Relaxed structures: CsCo3O6

One point defect at a time was put into CsCo3O6: O vacancy (site 1 of 2); Co vacancy (site 2 of 2). The perfect cell has 30 atoms. Its lattice was held, and the atoms relaxed.

A neutral O vacancy (site 1 of 2) in CsCo3O6 (C2/m), 30-atom cell, spin-polarized, relaxed in r2SCAN:
29
Lattice="-0.8132 -4.1872 -7.0388 -0.8132 4.1872 -7.0388 7.2539 4.1872 0.0004" pbc="T T T"
O -0.821 1.38 -11.497
O 1.602 2.794 -11.496
O 4.061 4.187 -11.514
Co 4.843 2.787 -10.624
Co 2.418 4.187 -10.554
Co -0.009 0 -10.547
Co 2.396 1.394 -10.549
Co -0.01 2.795 -10.545
O 0.775 -1.394 -9.576
O 3.196 0 -9.615
O 0.775 1.395 -9.576
O 5.614 1.424 -9.603
O 3.249 2.79 -9.609
Cs -0.775 4.187 -7.078
Cs 1.68 0 -7.018
Cs 3.955 4.187 -7.033
O -0.013 0 -4.456
O 2.415 1.393 -4.457
O -0.008 2.808 -4.458
O 4.803 2.813 -4.491
O 2.397 4.187 -4.473
O 4.803 5.561 -4.491
Co 5.656 1.4 -3.585
Co 0.803 1.392 -3.506
Co 3.209 2.793 -3.51
Co 5.62 4.187 -3.52
O 1.623 0 -2.564
O 4.063 1.397 -2.57
O 6.427 2.764 -2.564

A neutral O vacancy (site 1 of 2) in CsCo3O6 (C2/m), 30-atom cell, spin-polarized, relaxed in PBEsol:
29
Lattice="-0.8184 -4.1931 -6.9041 -0.8184 4.1931 -6.9041 7.2635 4.1931 0.0047" pbc="T T T"
O -0.837 1.373 -11.29
O 1.599 2.793 -11.289
O 4.044 4.193 -11.287
Co -0.048 0 -10.379
Co -0.02 2.788 -10.351
Co 4.84 2.819 -10.385
Co 4.84 5.567 -10.385
Co 2.402 1.396 -10.35
Co 2.41 4.193 -10.349
O 0.761 -1.385 -9.398
O 3.212 0 -9.414
O 0.761 1.385 -9.398
O 5.629 1.429 -9.402
O 3.232 2.804 -9.403
Cs 1.651 0 -6.897
Cs 4.009 4.193 -6.893
O -0.008 0 -4.384
O 2.417 1.401 -4.385
O -0.019 2.821 -4.386
O 4.825 2.809 -4.393
O 2.429 4.193 -4.392
O 4.825 5.577 -4.393
Co 0.798 1.405 -3.447
Co 3.221 2.797 -3.446
Co 5.64 4.193 -3.447
O 1.611 0 -2.52
O 4.05 1.389 -2.499
O 6.447 2.764 -2.498
Cs 0.005 0 -0.032

A neutral Co vacancy (site 2 of 2) in CsCo3O6 (C2/m), 30-atom cell, spin-polarized, relaxed in r2SCAN:
{"group": "C2", "cell": {"a": 14.171, "b": 8.374, "c": 9.541, "beta": 130.95}, "sites": [["Co", "2a", 0, 0.3416, 0], ["Co", "2a", 0, 0.9962, 0], ["Co", "4c", 0.1634, 0.1681, 0.3339], ["Co", "4c", 0.1639, 0.8322, 0.3285], ["Co", "4c", 0.1646, 0.5045, 0.3274], ["Cs", "2b", 0, 0.3442, 0.5], ["Cs", "4c", 0.1681, 0.8055, 0.8444], ["O", "4c", 0.0479, 0.9993, 0.2363], ["O", "4c", 0.0485, 0.3377, 0.2358], ["O", "4c", 0.0627, 0.6674, 0.2647], ["O", "4c", 0.1139, 0.1682, 0.0988], ["O", "4c", 0.1238, 0.4839, 0.107], ["O", "4c", 0.1243, 0.8544, 0.1094], ["O", "4c", 0.2168, 0.1685, 0.5737], ["O", "4c", 0.2208, 0.8326, 0.5721], ["O", "4c", 0.221, 0.5035, 0.5712]]}

A neutral Co vacancy (site 2 of 2) in CsCo3O6 (C2/m), 30-atom cell, spin-polarized, relaxed in PBEsol:
{"group": "C2", "cell": {"a": 13.905, "b": 8.386, "c": 9.441, "beta": 130.19}, "sites": [["Co", "2a", 0, 0.3423, 0], ["Co", "2a", 0, 0.996, 0], ["Co", "4c", 0.1634, 0.1681, 0.3341], ["Co", "4c", 0.1639, 0.8323, 0.3282], ["Co", "4c", 0.1643, 0.5049, 0.3266], ["Cs", "2b", 0, 0.3418, 0.5], ["Cs", "4c", 0.1687, 0.8036, 0.8462], ["O", "4c", 0.0473, 0.9996, 0.2369], ["O", "4c", 0.0479, 0.3375, 0.2362], ["O", "4c", 0.0617, 0.6678, 0.2658], ["O", "4c", 0.1141, 0.1685, 0.0984], ["O", "4c", 0.1257, 0.4834, 0.1067], ["O", "4c", 0.1263, 0.8557, 0.1095], ["O", "4c", 0.216, 0.1686, 0.5741], ["O", "4c", 0.2204, 0.5038, 0.571], ["O", "4c", 0.2206, 0.833, 0.5722]]}
